Relaxed structures from a DFT study of amorphous TiAl; melt-quenched

They can include metastable forms, forms that only their symmetry keeps from distorting, and reference structures, such as a clean host or a free molecule. Many lattices were held, and may come from another functional. Learned potentials proposed many of the starting structures, and made any amorphous part.

A cell of the glass (70 Al and 70 Ti atoms), relaxed in PBEsol with its volume free:
140
Lattice="13.1813 0 0 0 13.1813 0 0 0 13.1813" pbc="T T T"
Ti 12.006 8.287 0.119
Al 9.27 7.992 0.198
Al 3.946 7.925 0.378
Ti 6.656 3.712 0.479
Al 1.335 7.215 0.65
Ti 6.51 8.191 0.607
Ti 6.501 11.857 0.651
Ti 1.478 4.285 0.833
Ti 2.262 12.608 1.119
Al 0.864 10.173 1.162
Al 6.109 1.235 1.311
Al 11.943 5.828 1.264
Ti 3.9 10.476 1.286
Al 11.13 11.204 1.341
Ti 8.621 1.997 1.373
Ti 9.135 5.642 1.4
Al 8.594 10.171 1.394
Al 11.029 0.822 1.45
Ti 3.835 5.365 1.507
Ti 3.516 1.912 1.572
Ti 0.44 1.985 1.679
Al 6.489 5.791 1.987
Ti 10.877 3.515 2.221
Al 13.143 12.603 2.518
Ti 8.39 12.623 2.557
Al 10.533 8.414 2.662
Al 2.562 8.674 2.695
Al 6.169 10.124 2.747
Ti 4.635 12.636 2.716
Ti 5.376 3.395 2.907
Ti 13.123 7.771 2.875
Ti 7.885 7.922 2.886
Ti 5.062 7.686 3.055
Al 2.468 3.552 3.249
Al 8.209 3.893 3.33
Al 13.097 4.457 3.277
Ti 2.096 11.179 3.535
Al 2.092 6.293 3.592
Al 12.56 10.243 3.613
Al 2.073 0.795 3.673
Al 9.738 1.527 3.768
Ti 10.609 5.9 3.818
Ti 6.854 1.221 3.936
Al 10.767 12.236 3.951
Al 12.525 1.595 4.158
Al 8.736 10.287 4.244
Al 4.2 5.109 4.575
Ti 6.82 6.16 4.698
Ti 4.04 10.075 4.784
Al 6.41 11.752 4.838
Ti 1.36 8.708 5.085
Ti 11.32 3.718 5.302
Al 13.162 6.241 5.301
Ti 11.705 8.452 5.321
Ti 6.421 8.819 5.254
Ti 13.107 12.222 5.292
Al 3.978 12.816 5.284
Ti 3.787 2.398 5.354
Al 9.084 7.86 5.367
Al 6.311 3.544 5.49
Al 3.985 7.53 5.528
Al 1.225 3.625 5.639
Ti 8.681 12.712 5.692
Al 8.886 4.827 5.764
Al 8.621 2.324 5.86
Ti 10.66 10.709 6.234
Ti 11.007 0.748 6.287
Al 1.502 0.974 6.355
Ti 6.306 0.971 6.652
Al 2.235 11.43 6.748
Ti 10.826 6.215 6.766
Ti 5.172 5.603 7.031
Ti 2.438 5.863 7.016
Al 13.159 10.139 7.035
Ti 8.066 9.906 7.111
Al 5.205 10.965 7.146
Ti 7.748 6.629 7.312
Al 2.635 8.842 7.395
Al 12.687 2.309 7.53
Al 3.849 0.834 7.599
Al 12.995 4.821 7.553
Ti 0.135 7.607 7.779
Al 4.77 3.131 7.889
Ti 10.309 3.715 7.895
Ti 5.441 8.187 7.878
Al 8.832 1.294 8.027
Ti 10.162 8.349 7.961
Ti 7.353 3.83 8.081
Ti 12.929 12.681 8.079
Ti 10.263 12.176 8.212
Ti 2.019 3.06 8.294
Al 7.398 12.271 8.361
Al 2.123 13.062 9.1
Al 11.866 10 9.314
Ti 11.139 1.323 9.387
Al 6.47 1.388 9.448
Al 11.611 6.269 9.382
Al 7.842 8.154 9.422
Al 1.231 5.663 9.539
Al 6.284 6.001 9.478
Ti 3.214 7.353 9.489
Al 3.898 9.875 9.468
Ti 1.363 10.394 9.468
Ti 9.063 5.632 9.574
Al 6.397 10.247 9.572
Ti 4.647 12.442 9.584
Ti 9.144 10.508 9.793
Ti 3.896 4.694 9.855
Al 9.023 2.932 10.129
Ti 11.873 3.723 10.285
Al 8.984 0.027 10.37
Ti 3.762 1.759 10.392
Al 0.388 1.301 10.478
Ti 0.091 7.987 10.736
Al 10.171 8.087 10.718
Al 11.498 12.227 10.666
Al 6.384 3.702 10.896
Ti 5.446 8.069 11.028
Al 1.651 3.611 11.115
Ti 6.666 12.367 11.209
Ti 2.298 12.044 11.584
Al 2.467 9.005 11.667
Al 0.029 10.446 11.809
Ti 2.682 6.103 11.887
Al 0.012 5.618 12.039
Ti 10.614 5.874 12.022
Al 7.84 6.262 12.01
Al 7.662 9.855 11.971
Ti 4.799 10.537 11.956
Al 10.406 1.43 12.091
Ti 7.491 1.475 12.178
Ti 10.539 10.196 12.177
Al 5.285 5.779 12.367
Al 1.925 1.485 12.639
Ti 4.02 3.476 12.566
Al 9.216 3.755 12.623
Ti 4.42 0.066 12.686
Ti 12.294 3.146 12.885
Ti 12.848 12.936 12.943
Ti 9.128 12.357 12.982

A cell of the glass (70 Al and 70 Ti atoms), relaxed in PBEsol with its volume free:
140
Lattice="13.2061 0 0 0 13.2061 0 0 0 13.2061" pbc="T T T"
Al 4.802 0.28 0.19
Ti 7.418 0.05 0.385
Ti 9.271 2.854 0.812
Ti 1.133 2.966 0.828
Ti 5.725 6.576 0.769
Ti 3.642 4.622 0.891
Ti 12.275 7.965 0.871
Al 3.68 9.058 0.924
Ti 6.064 2.673 1.01
Ti 10.16 6.312 1.001
Al 9.483 11.204 1.034
Al 1.428 6.111 1.188
Ti 1.075 11.009 1.204
Al 5.681 11.278 1.213
Ti 7.681 4.928 1.603
Al 11.789 12.297 1.561
Al 7.987 7.766 1.683
Al 3.476 1.851 1.806
Al 0.731 0.438 1.929
Ti 11.513 1.759 1.887
Al 3.325 12.145 2.107
Al 9.129 0.507 2.236
Ti 12.531 4.506 2.19
Al 5.794 8.942 2.441
Ti 1.222 8.487 2.678
Ti 3.694 6.911 2.794
Ti 5.798 0.186 2.906
Al 9.985 4.347 2.933
Al 5.287 4.47 2.889
Al 9.925 9.038 2.918
Ti 7.751 10.854 2.904
Al 12.339 10.07 2.995
Ti 2.48 3.893 3.23
Ti 11.635 6.814 3.269
Ti 7.523 2.601 3.403
Al 3.43 9.692 3.505
Al 0.216 2.47 3.637
Al 6.442 6.584 3.554
Ti 10.254 11.763 3.745
Ti 2.314 0.776 3.931
Al 0.992 6.057 3.939
Al 4.716 2.32 4.113
Ti 1.35 11.219 4.125
Ti 12.538 13.105 4.176
Ti 10.445 1.91 4.321
Ti 9.054 6.653 4.322
Al 8.076 0.114 4.584
Al 7.258 8.806 4.707
Ti 11.953 4.497 4.895
Al 3.762 12.045 5.047
Al 3.885 5.226 5.127
Al 6.336 11.358 5.09
Ti 2.596 7.802 5.225
Al 9.096 4.069 5.305
Al 11 8.393 5.328
Al 6.426 4.247 5.535
Ti 9.127 10.5 5.55
Al 0.371 9.121 5.636
Al 4.803 9.337 5.753
Ti 1.329 4.189 5.858
Ti 5.547 0.59 5.952
Al 11.953 11.131 5.952
Al 12.874 1.877 6.081
Al 2.936 1.952 6.054
Ti 10.315 0.057 6.182
Ti 5.799 6.94 6.194
Ti 0.014 6.627 6.422
Ti 1.42 12.823 6.464
Ti 7.901 2.061 6.646
Al 10.578 6.079 6.84
Al 8.801 8.046 6.846
Al 2.542 10.244 6.763
Al 10.468 2.633 7.071
Al 7.773 12.551 7.104
Al 2.977 6.383 7.312
Ti 6.939 9.822 7.35
Ti 8.063 5.222 7.504
Al 5.443 2.61 7.579
Al 3.238 3.88 7.574
Ti 5.018 11.493 7.632
Al 12.469 4.181 7.678
Ti 11.628 8.844 7.871
Ti 12.176 13.159 7.93
Ti 10.007 11.166 8.093
Al 3.511 0.525 8.168
Ti 5.427 5.209 8.211
Ti 4.301 8.52 8.226
Ti 1.325 8.211 8.342
Al 0.275 10.825 8.291
Ti 1.263 2.282 8.384
Al 6.819 7.452 8.593
Ti 9.632 0.652 8.831
Ti 6.119 0.518 9.032
Ti 1.373 4.982 9.001
Al 12.337 6.57 9.091
Ti 10.007 4.349 9.165
Al 7.56 2.861 9.341
Al 9.514 7.052 9.329
Ti 2.87 11.052 9.359
Al 7.639 11.504 9.411
Ti 1.097 13.137 9.653
Ti 3.927 2.964 9.879
Al 3.534 6.203 9.986
Al 12.1 1.534 10.066
Al 7.449 5.398 10.097
Al 5.286 10.036 10.196
Al 10.514 9.557 10.337
Ti 11.653 12.038 10.385
Ti 12.573 4.252 10.519
Ti 7.875 9.04 10.517
Ti 13.131 9.141 10.459
Al 2.785 8.797 10.7
Ti 3.728 0.187 10.791
Al 8.135 0.542 11.01
Al 9.882 2.483 11.049
Ti 0.918 6.768 11.123
Al 5.689 7.424 11.13
Al 1.295 2.152 11.183
Al 5.912 1.794 11.482
Ti 11.23 7.267 11.513
Al 1.075 11.298 11.61
Ti 6.166 12.034 11.582
Al 9.03 11.307 11.695
Ti 2.02 4.65 11.822
Ti 5.237 4.685 11.834
Al 10.127 4.894 11.878
Ti 7.718 3.777 12.186
Ti 8.08 6.775 12.326
Ti 3.654 11.129 12.405
Al 3.571 2.53 12.5
Ti 12.91 0.212 12.592
Al 3.413 6.84 12.639
Ti 11.809 10.553 12.693
Ti 10.295 0.348 12.763
Al 11.9 2.841 12.778
Al 12.574 5.431 12.914
Al 1.264 8.838 12.909
Ti 6.736 9.433 12.902
Ti 2.153 0.164 12.995
Al 9.619 8.857 12.974

A cell of the glass (70 Al and 70 Ti atoms), relaxed in PBEsol with its volume free:
140
Lattice="13.1975 0 0 0 13.1975 0 0 0 13.1975" pbc="T T T"
Al 10.484 3.926 0.061
Al 0.036 8.104 0.181
Ti 12.475 1.153 0.398
Al 3.807 12.82 0.528
Ti 5.631 7.429 0.64
Al 7.454 0.754 0.773
Ti 4.849 4.802 0.763
Ti 2.072 10.305 0.816
Ti 7.984 5.036 0.898
Ti 2.715 7.3 0.903
Al 7.463 9.541 0.98
Al 4.693 9.981 0.977
Ti 12.388 10.583 1.009
Ti 13.098 5.475 1.374
Ti 3.611 2.237 1.483
Al 6.452 2.919 1.724
Al 11.065 8.136 1.777
Al 6.449 11.842 1.787
Ti 1.574 13.138 1.845
Al 10.399 0.046 1.927
Ti 1.029 2.65 2.01
Ti 9.037 2.611 2.136
Ti 9.585 10.643 2.206
Ti 11.654 2.988 2.278
Ti 10.48 5.484 2.282
Ti 8.404 7.398 2.382
Al 2.668 4.68 2.45
Al 0.505 8.741 2.581
Ti 4.776 6.434 3.135
Al 5.988 8.866 3.064
Ti 3.875 11.778 3.054
Ti 3.32 8.972 3.16
Al 8.095 0.048 3.337
Al 12.755 0.739 3.436
Ti 5.622 0.852 3.37
Ti 7.655 4.867 3.383
Al 1.451 10.937 3.394
Al 4.98 3.772 3.589
Al 1.821 6.718 3.564
Ti 12.004 11.463 3.725
Al 2.989 1.298 3.846
Al 12.354 6.867 4.024
Ti 13.133 4.374 4.05
Ti 10.91 9.079 4.22
Al 10.287 1.233 4.268
Al 8.224 9.39 4.261
Ti 6.275 11.398 4.429
Al 10.094 3.864 4.476
Ti 7.517 2.675 4.65
Al 9.759 6.567 4.7
Al 7.094 6.897 4.944
Al 9.567 11.7 4.918
Al 0.893 2.181 5.02
Ti 2.79 4.204 5.23
Ti 0.402 9.265 5.221
Ti 1.433 12.724 5.248
Al 3.668 7.335 5.467
Al 4.293 12.85 5.591
Al 4.972 2.323 5.725
Ti 5.83 9.023 5.793
Al 0.856 6.131 5.931
Ti 3.232 10.298 5.889
Ti 7.223 0.265 6.017
Ti 5.418 5.108 6.136
Ti 11.799 12.996 6.084
Al 11.834 2.589 6.197
Ti 8.377 4.908 6.376
Ti 11.551 5.189 6.469
Al 11.344 10.365 6.513
Al 7.802 10.67 6.522
Ti 9.229 1.956 6.58
Ti 9.051 8.297 6.579
Al 2.688 1.563 6.684
Ti 11.909 7.773 6.736
Al 0.883 11.151 7.205
Ti 1.035 3.758 7.287
Al 1.808 8.256 7.276
Al 6.74 3.033 7.4
Ti 5.431 11.222 7.374
Al 2.99 5.721 7.592
Al 6.931 6.925 7.744
Al 0.458 0.646 7.84
Ti 9.339 12.362 7.798
Ti 4.544 8.255 7.998
Al 5.543 0.726 8.171
Ti 3.153 12.559 8.21
Ti 3.912 3.222 8.317
Al 9.892 6.395 8.261
Ti 11.04 1.201 8.413
Al 10.149 3.756 8.364
Al 0.205 6.295 8.575
Al 10.494 9.183 8.671
Ti 7.521 9.384 8.797
Al 11.774 11.855 8.77
Ti 0.017 9.359 8.909
Ti 8.346 1.59 9.028
Ti 2.642 9.995 9.129
Ti 7.803 4.764 9.215
Ti 4.999 5.427 9.291
Al 12.716 3.167 9.372
Al 7.23 11.993 9.576
Al 1.9 1.914 9.744
Ti 2.51 7.442 9.815
Al 5.163 10.309 9.87
Al 1.027 11.921 9.897
Ti 1.911 4.611 9.968
Al 6.128 2.784 10.079
Ti 11.419 5.341 10.324
Ti 6.078 7.542 10.372
Al 4.196 0.708 10.502
Ti 9.121 7.738 10.474
Al 9.372 10.582 10.494
Al 9.937 13.119 10.469
Ti 10.513 2.757 10.788
Al 11.941 7.988 10.79
Ti 12.574 0.741 10.856
Al 12.16 10.634 11.129
Al 7.347 0.655 11.338
Ti 3.85 3.425 11.278
Ti 1.316 9.385 11.428
Al 3.17 11.482 11.426
Al 9.021 5.196 11.476
Ti 7.033 9.553 11.567
Al 6.36 5.167 11.715
Al 3.863 6.127 11.788
Al 0.646 6.215 11.768
Al 3.981 8.861 11.83
Ti 13.008 3.45 12.099
Ti 5.802 11.825 12.281
Ti 7.777 3.006 12.406
Ti 1.948 1.53 12.555
Al 0.665 12.189 12.573
Al 5.274 1.71 12.678
Ti 9.85 1.3 12.813
Ti 10.833 6.603 12.838
Al 8.082 7.349 12.802
Al 10.006 9.364 12.798
Ti 8.374 11.708 12.816
Ti 10.868 12.079 12.811
Al 2.148 4.35 13.156
